Relaxed point defects in Cu2InGaTe2Se2 (C2)

Each is one defect in a periodic cell, named by the atoms that it adds and removes. Nearby atoms may have rearranged, and its site needn't be the most stable one. Unless it was free, the lattice is the bulk crystal's, which may come from another functional.

One interstitial Na atom (Cu12Ga6In6NaSe12Te12, charge -1), relaxed in r2SCAN+rVV10:
49
Lattice="4.1806 -5.8718 8.353 4.1806 5.8718 8.353 -8.3229 0 8.346" pbc="T T T"
In -0.014 0.033 4.158
Cu 1.931 3.11 6.216
Ga 2.157 -2.774 6.262
Se 0.141 -1.391 6.363
In 4.141 -0.057 8.328
Cu -0.03 -0.003 8.321
In -4.088 0.051 8.295
Te 1.937 1.618 8.293
Te 2.301 -4.262 8.399
Te -1.894 1.728 8.428
Se 0.011 -1.527 10.181
Se 4.152 4.453 10.316
Ga -2.091 -2.809 10.447
Cu 2.123 -2.707 10.395
Ga 2.099 3.093 10.446
Se -4.104 -1.428 10.523
Cu -2.065 3.118 10.548
Se 4.169 -1.438 10.571
Se 0.038 4.429 10.558
In -0.16 -0.006 12.256
Te 1.96 -4.172 12.441
Cu -4.098 -0.032 12.462
Cu 4.19 -0.023 12.507
Te -6.075 1.59 12.529
Te 6.097 1.671 12.478
Cu 0.08 5.868 12.458
Te -1.904 -4.282 12.593
Te 2.211 1.565 12.553
Te -2.26 1.689 12.609
Se -4.128 -1.428 14.443
Se 0.39 4.601 14.436
Se 4.129 -1.43 14.456
Cu -2.039 -2.651 14.575
Ga 2.044 -2.726 14.604
Se 0.017 -1.35 14.634
Na -0.231 1.94 14.643
Cu 2.325 3.186 14.602
Se -4.325 4.345 14.63
Ga -2.143 4.14 16.093
Te -2.185 -4.163 16.619
Cu -4.099 5.793 16.583
Cu 0.084 -0.121 16.742
In 4.273 -0.061 16.686
Te 2.034 1.582 16.65
Te -1.946 1.436 16.937
Se 0.055 -1.473 18.715
Ga -2.063 -2.735 18.78
Cu -2.044 3.217 18.789
In -0.007 -0.006 20.907

One interstitial Na atom (Cu12Ga6In6NaSe12Te12, atomic moments summing to 0.7 μB), relaxed in r2SCAN+rVV10:
49
Lattice="4.1806 -5.8718 8.353 4.1806 5.8718 8.353 -8.3229 0 8.346" pbc="T T T"
Cu -0.002 0 0.023
In -0.023 0.072 4.129
Ga 2.095 -2.725 6.266
Se 0.027 -1.386 6.301
Cu 2.012 3.188 6.263
Cu -0.013 0.051 8.202
Te 1.936 1.666 8.305
Te 2.267 -4.222 8.405
In -4.155 0.028 8.383
In 4.144 0.006 8.387
Te -1.926 1.654 8.466
Se 0.003 -1.595 9.914
Se 4.167 4.478 10.314
Ga -2.089 -2.749 10.434
Cu 2.102 -2.708 10.459
Ga 2.096 3.143 10.459
Cu -2.056 3.203 10.494
Se -4.141 -1.399 10.594
Se 4.181 -1.422 10.597
Se 0.028 4.478 10.592
In 0.038 -0.378 12.257
Te 1.906 -4.183 12.527
Te 2.224 1.617 12.538
Te -2.174 1.651 12.5
Te 6.08 1.67 12.489
Te -1.902 -4.193 12.609
Cu -4.114 0.004 12.553
Cu 4.167 -0.022 12.553
Te -6.074 1.633 12.607
Cu 0.007 5.839 12.577
Se -4.143 -1.403 14.515
Se 4.137 -1.411 14.52
Na 0.001 1.455 14.53
Se -0.016 4.436 14.542
Ga -2.266 3.216 14.61
Cu 2.196 3.166 14.629
Cu -2.076 -2.677 14.66
Ga 2.043 -2.726 14.707
Se -4.283 4.536 14.763
Se -0.007 -1.425 14.915
Te -2.218 -4.23 16.678
In 4.234 0.003 16.723
Te 1.959 1.585 16.703
Te -1.983 1.704 16.815
Cu -0.04 -0.026 16.894
Ga -2.07 -2.761 18.831
Se 0.013 -1.447 18.776
Cu -2.067 3.25 18.848
In 0.011 0.083 20.899

One interstitial Na atom (Cu32Ga16In16NaSe32Te32, charge +1), relaxed in r2SCAN+rVV10:
129
Lattice="-8.3229 -11.7436 8.346 8.3229 -11.7436 -8.346 8.3484 -11.7436 8.3554" pbc="T T T"
Cu 8.313 -11.756 -8.322
Se 8.297 -13.144 -6.364
In 4.154 -17.6 -4.167
Te 10.243 -15.965 -4.211
Te 6.078 -10.086 -4.229
Te 6.384 -15.966 -4.101
Se 8.309 -19.03 -2.198
Se 4.146 -13.154 -2.203
Ga 6.235 -20.371 -2.08
Cu 10.399 -20.295 -2.092
Cu 6.237 -14.421 -2.08
Cu 2.089 -8.518 -2.091
Se 4.163 -19.03 -1.961
Se 12.496 -19.035 -1.995
Se 8.328 -13.15 -1.961
Se 4.178 -7.225 -2.008
Te 10.251 -21.864 -0.089
Te 1.927 -21.842 -0.059
Cu 12.481 -17.624 -0.06
Te 6.088 -15.966 -0.059
Te 1.933 -10.08 -0.08
In 4.162 -23.464 0.029
In 12.495 -23.48 0.013
Te 14.727 -21.847 0.048
Cu 4.159 -17.644 0.004
In 8.32 -17.59 0.003
Cu 0.003 -11.759 -0.004
Cu 8.323 -11.766 0.005
In 4.158 -11.724 0.001
Te 6.392 -21.84 0.073
Te 2.23 -15.968 0.065
Te 10.556 -15.961 0.072
Te 6.391 -10.089 0.06
Cu 4.155 -5.904 0.112
Te 2.163 -4.192 0.109
Se 12.477 -19.147 1.802
Se 8.331 -24.882 1.998
Se 4.152 -19.03 1.971
Se -0.006 -13.155 1.959
Se 8.321 -13.166 1.963
Se 4.148 -7.312 2.002
Cu 10.415 -26.166 2.106
Ga 14.578 -26.242 2.106
Cu 2.067 -26.14 2.14
Ga 2.087 -20.377 2.093
Ga 10.349 -20.422 2.067
Cu -2.051 -20.331 2.073
Cu 6.241 -20.295 2.097
Ga 6.24 -14.503 2.091
Cu 2.083 -14.426 2.085
Ga 2.06 -8.639 2.086
Ga 6.259 -26.197 2.165
Se 4.17 -24.896 2.232
Se 12.505 -24.899 2.222
Se 0.013 -19.035 2.199
Se 8.328 -19.023 2.21
Se 4.171 -13.154 2.207
Se -0.006 -7.291 2.226
In 12.52 -17.745 3.927
Te 10.272 -27.713 4.123
Te 6.1 -21.835 4.123
Te 1.941 -15.97 4.107
Te 10.286 -15.978 4.126
Te -2.245 -10.107 4.123
Te 6.08 -10.085 4.105
In 4.162 -29.317 4.172
In -0.004 -23.455 4.187
Cu 4.169 -23.508 4.198
In 8.341 -23.451 4.211
Cu 12.499 -23.513 4.187
Te 2.237 -21.838 4.247
Te 10.58 -21.823 4.248
Cu 0.027 -17.655 4.168
In 4.173 -17.607 4.182
Cu 8.343 -17.642 4.183
Te -1.927 -15.998 4.191
Te 6.407 -15.974 4.239
Cu -4.168 -11.79 4.189
Cu 4.158 -11.771 4.172
In -0.006 -11.718 4.158
Te 2.226 -10.1 4.234
Cu -0.012 -5.897 4.186
Te 6.412 -27.717 4.268
Se 8.332 -30.777 6.148
Se 0 -19.031 6.135
Se 8.326 -19.028 6.15
Se 4.146 -13.153 6.142
Se 4.164 -24.901 6.157
Na -4.142 -16.042 6.25
Se -4.207 -13.171 6.169
Ga 6.255 -32.108 6.254
Cu 10.423 -32.044 6.271
Ga 2.082 -26.226 6.275
Cu 6.256 -26.165 6.282
Ga 10.424 -26.243 6.271
Ga -2.079 -20.358 6.263
Ga 6.249 -20.373 6.273
Cu 2.094 -20.299 6.271
Ga 2.099 -14.519 6.262
Cu -1.945 -14.433 6.29
Cu 6.202 -14.441 6.261
Se 8.349 -24.902 6.397
Se 4.181 -19.027 6.393
Se 0.051 -13.137 6.375
Se 8.233 -13.084 6.373
Te 6.107 -27.718 8.296
Te 1.937 -21.84 8.294
Te 6.105 -15.964 8.299
In 8.348 -29.341 8.353
In 4.173 -23.46 8.355
Te 6.412 -21.84 8.424
In 0.067 -17.644 8.357
Cu 4.179 -17.645 8.361
In 8.309 -17.629 8.368
Te -2.145 -15.976 8.392
Te 2.255 -15.962 8.427
Cu -0.009 -11.778 8.364
Se 4.171 -19.03 10.327
Cu 2.094 -26.171 10.45
Ga 6.261 -26.216 10.419
Ga 2.111 -20.384 10.449
Cu -2.063 -20.297 10.429
Cu 6.253 -20.308 10.454
Se 4.185 -24.897 10.563
Se 0.033 -19.043 10.572
In -0.006 -23.433 12.473
Cu 0.023 -17.646 12.53
Te 2.251 -21.853 12.601
Ga 1.918 -26.144 14.641
